Relaxed surfaces of CNNb2 (I41/amd)

Miller indices refer to the conventional cell with roughly a = 4.4 Å, c = 8.9 Å. A slab's termination, or an adsorbate's site, needn't be the most stable one. Unless it was free, the lattice is the bulk crystal's, which may come from another functional.

A (100) slab (10 C, 10 N and 20 Nb atoms), relaxed in r2SCAN:
40
Lattice="4.4437 0 0 0 8.94 0 0 0 23.6675" pbc="T T F"
C 2.222 2.242 7.252
C 0 8.933 7.252
N 0 4.503 7.358
N 2.222 6.672 7.358
Nb 2.222 4.377 7.526
Nb 0 6.798 7.526
Nb 2.222 0.079 7.57
Nb 0 2.156 7.57
N 2.222 0.009 9.644
N 0 2.226 9.644
Nb 2.222 2.278 9.614
Nb 0 4.519 9.599
C 2.222 4.462 9.611
C 0 6.713 9.611
Nb 2.222 6.656 9.599
Nb 0 8.897 9.614
C 0 0.001 11.834
Nb 2.222 0.036 11.834
Nb 0 2.199 11.834
C 2.222 2.234 11.834
Nb 2.222 4.424 11.834
N 0 4.478 11.834
N 2.222 6.697 11.834
Nb 0 6.751 11.834
N 2.222 0.009 14.023
N 0 2.226 14.023
Nb 2.222 2.278 14.053
Nb 0 4.519 14.068
C 2.222 4.462 14.057
C 0 6.713 14.057
Nb 2.222 6.656 14.068
Nb 0 8.897 14.053
Nb 2.222 0.079 16.097
Nb 0 2.156 16.097
Nb 2.222 4.377 16.142
Nb 0 6.798 16.142
N 0 4.503 16.309
N 2.222 6.672 16.309
C 2.222 2.242 16.416
C 0 8.933 16.416

A (001) slab (6 C, 6 N and 12 Nb atoms), relaxed in r2SCAN:
24
Lattice="4.4437 0 0 0 4.4437 0 0 0 26.1007" pbc="T T F"
C 2.222 2.222 7.313
N 0 0 7.48
Nb 2.222 0 7.607
Nb 0 2.222 7.652
C 2.222 0 9.648
N 0 2.222 9.716
Nb 2.222 2.222 9.681
Nb 0 0 9.78
Nb 2.222 0 11.829
C 0 0 11.981
Nb 0 2.222 11.991
N 2.222 2.222 11.968
Nb 0 0 14.11
N 2.222 0 14.133
C 0 2.222 14.12
Nb 2.222 2.222 14.272
Nb 0 2.222 16.32
N 0 0 16.384
Nb 2.222 0 16.42
C 2.222 2.222 16.453
Nb 0 0 18.448
Nb 2.222 2.222 18.494
N 0 2.222 18.62
C 2.222 0 18.788

A (301) slab (16 C, 16 N and 32 Nb atoms), relaxed in r2SCAN:
64
Lattice="4.4437 0 0 -2.2219 13.5928 0 0 0 26.1052" pbc="T T F"
N 2.22 6.826 7.424
Nb 0 6.926 7.549
C -0.001 8.945 7.693
Nb 2.221 8.985 7.996
C 2.221 11.142 8.006
Nb -0.001 11.034 8.343
N -0.001 13.272 8.444
Nb 2.221 13.169 8.635
N -0.001 1.77 8.733
Nb 2.221 1.804 8.998
C 2.221 3.952 9.023
Nb -0.001 3.854 9.372
Nb 2.221 5.975 9.383
C -0.001 6.24 9.477
N 2.221 8.443 9.97
Nb -0.001 8.477 10.018
Nb 2.221 10.684 10.332
N 0 10.666 10.408
Nb 0 12.9 10.695
C 2.222 12.876 10.692
Nb 0 1.478 11.039
C 2.222 1.472 11.05
Nb 2.222 3.639 11.412
N 0 3.727 11.411
N 2.221 5.884 11.737
Nb 0 5.988 11.655
Nb 2.223 8.144 12.114
C 0 8.086 12.209
C 2.222 10.292 12.519
Nb 0 10.236 12.581
Nb 2.222 12.43 12.879
N 0 12.506 12.88
N 0 1.113 13.225
Nb 2.222 1.189 13.226
Nb 0 3.382 13.524
C 2.222 3.327 13.586
C 0 5.532 13.896
Nb 2.221 5.475 13.991
N 2.222 7.735 14.369
Nb 0 7.63 14.45
N 0 9.892 14.694
Nb 2.222 9.98 14.693
Nb 0 12.141 15.067
C 2.222 12.147 15.056
Nb 0 0.719 15.41
C 2.222 0.743 15.413
N 0 2.953 15.697
Nb 2.222 2.935 15.774
Nb 0.001 5.142 16.087
N 2.223 5.176 16.135
C 0.001 7.379 16.628
Nb 2.223 7.644 16.722
Nb 0.001 9.764 16.733
C 2.223 9.666 17.082
Nb 2.223 11.814 17.108
N 0.001 11.849 17.372
Nb 2.223 0.45 17.471
N 0.001 0.346 17.661
Nb 0.001 2.585 17.762
C 2.223 2.477 18.099
Nb 2.223 4.634 18.109
C 0.001 4.674 18.412
Nb 0 6.692 18.556
N 2.224 6.793 18.681

A (101) slab (6 C, 6 N and 12 Nb atoms), relaxed in r2SCAN:
24
Lattice="4.4437 0 0 -2.2219 4.9918 0 0 0 25.723" pbc="T T F"
N 0 1.035 7.462
Nb 2.222 1.067 7.616
C 2.222 2.98 8.22
Nb 0 2.84 8.543
C 2.222 0.038 9.345
Nb 2.222 4.773 9.267
N 0 1.991 10.37
Nb 2.222 2.057 10.444
Nb 0 4.111 11.33
N 2.222 4.023 11.422
Nb 0 1.1 12.329
C 2.222 1.035 12.409
C 0 3.038 13.314
Nb 2.222 2.973 13.394
N 0 0.05 14.301
Nb 0 4.954 14.393
Nb 0 2.016 15.279
N 2.222 2.082 15.353
C 0 4.035 16.378
Nb 2.222 4.292 16.456
Nb 2.222 1.233 17.18
C 0 1.093 17.503
Nb 0 3.006 18.107
N 2.222 3.038 18.261

A (105) slab (14 C, 14 N and 28 Nb atoms), relaxed in r2SCAN:
56
Lattice="4.4437 0 0 -2.2219 11.9749 0 0 0 25.9766" pbc="T T F"
N 2.225 2.404 7.482
Nb -0.003 2.372 7.619
C 0 7.443 7.781
Nb 2.222 7.344 8.01
C 0.001 0.432 8.118
Nb 2.222 0.5 8.473
N 2.222 5.43 8.532
Nb 0.001 5.532 8.786
N -0.001 10.437 8.996
Nb 2.222 10.547 9.212
C -0.001 3.333 9.399
Nb 2.222 3.555 9.407
Nb 0 8.542 9.691
C 2.222 8.318 9.801
N 2.221 1.346 10.322
Nb -0.001 1.298 10.368
N 0 6.283 10.708
Nb 2.222 6.203 10.75
Nb 0 11.208 11.196
C 2.222 11.207 11.161
Nb -0.001 4.135 11.426
C 2.221 4.166 11.555
Nb 2.221 9.072 11.841
N -0.001 9.123 11.962
N -0.001 2.111 12.417
Nb 2.221 2.13 12.407
C 2.222 7.063 12.747
Nb 0 7.123 12.805
C 2.222 0.053 13.23
Nb 2.222 11.967 13.172
N 0.001 5.005 13.56
Nb 2.222 4.985 13.569
N 2.223 9.967 14.014
Nb 0.001 10.018 14.135
C 2.223 2.95 14.421
Nb 0.001 2.981 14.551
C 0 7.884 14.815
Nb 2.222 7.883 14.781
Nb 2.222 0.913 15.226
N 0 0.833 15.269
Nb 0.001 5.818 15.609
N 2.223 5.77 15.654
C 0 10.773 16.175
Nb 2.222 10.549 16.285
Nb 2.222 3.561 16.57
C 0.001 3.782 16.577
Nb 0 8.544 16.765
N 2.223 8.654 16.981
Nb -0.001 1.583 17.191
N 2.221 1.686 17.445
Nb 2.222 6.616 17.503
C -0.001 6.684 17.859
Nb 0 11.747 17.967
C 2.221 11.648 18.196
Nb 0.003 4.744 18.358
N 2.219 4.712 18.495

A (314) slab (18 C, 18 N and 36 Nb atoms), relaxed in r2SCAN:
72
Lattice="5.4639 0 0 -1.8499 13.5796 0 0 0 27.1936" pbc="T T F"
Nb 3.427 11.727 7.596
N 2.677 9.961 8.005
Nb 0.774 13.308 8.183
C -0.13 11.458 8.397
Nb 1.866 8.168 8.826
C 2.675 13.102 8.975
N 0.952 6.259 9.28
Nb -1.078 9.69 9.364
C 3.638 7.636 9.621
N 1.936 0.809 9.697
Nb 1.646 11.105 9.736
Nb 0.117 4.439 10.008
Nb -1.077 12.576 10.243
N 4.694 2.528 10.301
C 0.905 9.118 10.339
Nb 2.637 5.934 10.547
Nb 3.893 0.759 10.699
C 1.836 3.903 10.887
Nb -0.214 7.318 10.893
N 3.638 10.607 10.991
Nb 1.122 1.824 11.214
N 0.813 12.07 11.516
C 4.616 5.332 11.569
Nb 2.728 8.632 11.613
C 0.017 0.042 12.035
Nb 3.544 3.454 12.024
Nb 0.105 10.082 12.134
N 1.815 6.755 12.229
C 2.789 1.426 12.556
Nb 2.815 11.593 12.672
N -0.918 8.198 12.803
Nb 0.937 4.75 12.868
N -0.037 2.895 13.224
Nb -0.03 13.09 13.158
C 1.851 9.693 13.338
Nb 3.744 6.139 13.398
Nb 4.537 1.108 13.796
C -0.883 11.135 13.855
N 2.855 4.353 13.97
Nb 0.998 7.738 14.036
Nb 1.881 2.498 14.325
N 1.886 12.63 14.39
Nb 3.616 9.234 14.522
C 0.029 5.822 14.638
N 1.003 0.493 14.965
Nb 0.863 10.745 15.06
Nb 4.737 3.794 15.17
C 2.801 7.206 15.159
C 3.665 1.916 15.625
Nb 3.703 12.196 15.581
N 0.154 8.758 15.678
Nb 1.696 5.424 15.979
N 2.794 10.22 16.203
C 0.981 3.344 16.306
Nb 1.182 13.51 16.301
Nb 4.388 6.489 16.495
Nb 0.181 1.314 16.646
N 3.588 4.72 16.893
C 0.063 11.709 16.855
Nb 2.045 8.252 16.95
Nb 2.701 2.809 17.185
N 0.881 6.439 17.497
Nb -0.678 9.723 17.457
C 2.793 13.192 17.573
Nb 2.045 11.138 17.829
N 1.865 0.989 17.914
C 3.757 7.726 18.218
Nb -0.899 12.66 18.368
C 1.098 9.369 18.796
Nb 0.194 7.52 19.011
N 3.754 10.867 19.189
Nb 3.005 9.101 19.597

A (314) slab (28 C, 28 N and 56 Nb atoms), relaxed in r2SCAN:
112
Lattice="5.4639 0 0 -1.8499 13.5796 0 0 0 33.1417" pbc="T T F"
Nb 3.457 11.781 7.602
N 2.686 10.034 8.032
Nb 0.765 13.359 8.22
C -0.121 11.467 8.366
Nb 1.865 8.186 8.806
C 2.651 13.07 9.023
N 0.969 6.252 9.245
Nb -1.06 9.713 9.334
C 3.645 7.652 9.576
N 1.929 0.843 9.735
Nb 1.576 11.122 9.727
Nb 0.142 4.402 9.992
C 0.903 9.124 10.339
Nb -1.031 12.559 10.262
N 4.711 2.511 10.355
Nb 2.652 5.931 10.504
Nb 3.882 0.754 10.789
Nb -0.197 7.3 10.82
C 1.873 3.887 10.871
N 3.579 10.652 10.967
Nb 1.142 1.829 11.278
C 4.636 5.314 11.53
N 0.829 12.068 11.518
Nb 2.762 8.673 11.569
C 0.041 0.037 12.051
Nb 3.55 3.452 12.075
Nb 0.035 10.069 12.12
N 1.817 6.743 12.164
C 2.812 1.414 12.628
Nb 0.933 4.715 12.83
N -0.881 8.2 12.769
Nb 2.78 11.647 12.778
Nb -0.037 13.066 13.192
N 0.016 2.91 13.293
Nb 3.775 6.271 13.313
C 1.839 9.702 13.3
Nb 4.608 1.103 13.822
Nb 1.017 7.708 13.922
C -0.906 11.146 13.862
N 2.826 4.364 13.954
Nb 1.933 2.367 14.458
C 0.059 5.802 14.539
Nb 3.601 9.268 14.541
N 1.869 12.615 14.464
C 2.793 7.254 15.045
Nb 0.847 10.686 15.038
N 0.968 0.485 15.086
Nb 4.656 3.861 15.22
C 3.704 1.912 15.682
Nb 1.835 5.348 15.702
N 0.079 8.703 15.656
Nb 3.784 12.164 15.703
C 0.995 3.36 16.248
N 2.726 10.197 16.237
Nb 1.021 13.502 16.219
Nb 4.524 6.832 16.26
Nb -0.011 1.497 16.923
N 3.748 4.802 16.905
Nb 1.951 8.167 16.881
C 0.016 11.64 16.893
Nb 2.691 2.835 17.438
Nb -0.824 9.652 17.44
N 0.932 6.297 17.486
C 2.771 13.088 17.459
Nb 1.819 11.139 17.922
N 1.893 0.935 18.056
Nb 0.164 4.313 18.103
C 3.682 7.746 18.097
Nb 2.874 5.731 18.601
C 0.952 9.198 18.603
N 4.606 2.385 18.678
Nb -0.922 12.632 18.684
Nb -0.007 7.291 19.22
N 3.649 10.635 19.188
Nb 3.717 0.317 19.319
C 1.917 3.854 19.28
C 4.635 5.297 19.842
Nb 2.699 8.728 19.829
N 0.994 12.089 19.849
Nb 1.048 1.933 19.95
Nb 0.078 10.284 20.311
Nb 3.695 3.353 20.364
N 1.891 6.799 20.372
C 0.049 0.005 20.514
Nb 0.976 4.93 21.022
N -0.807 8.256 20.978
C 2.82 1.383 21.09
Nb 2.925 11.547 21.067
N 0.182 2.931 21.624
Nb 3.713 6.327 21.573
C 1.839 9.686 21.612
Nb -0.131 13.17 21.864
N 2.896 4.347 22.175
Nb 1.207 7.699 22.322
C -0.862 11.112 22.271
Nb 4.442 0.666 22.353
Nb 3.822 9.069 22.637
C 0.108 5.875 22.803
N 1.764 12.488 22.787
Nb 2.042 2.441 22.879
Nb 0.869 10.598 23.15
N 0.932 0.577 23.406
Nb 4.899 3.877 23.415
C 2.829 7.348 23.565
Nb 2.071 5.287 23.808
N 0.041 8.748 23.897
C 3.824 1.93 24.118
Nb -0.855 6.814 24.336
C 1.132 3.532 24.776
Nb 0.246 1.641 24.922
N 3.788 4.966 25.11
Nb 3.018 3.219 25.54
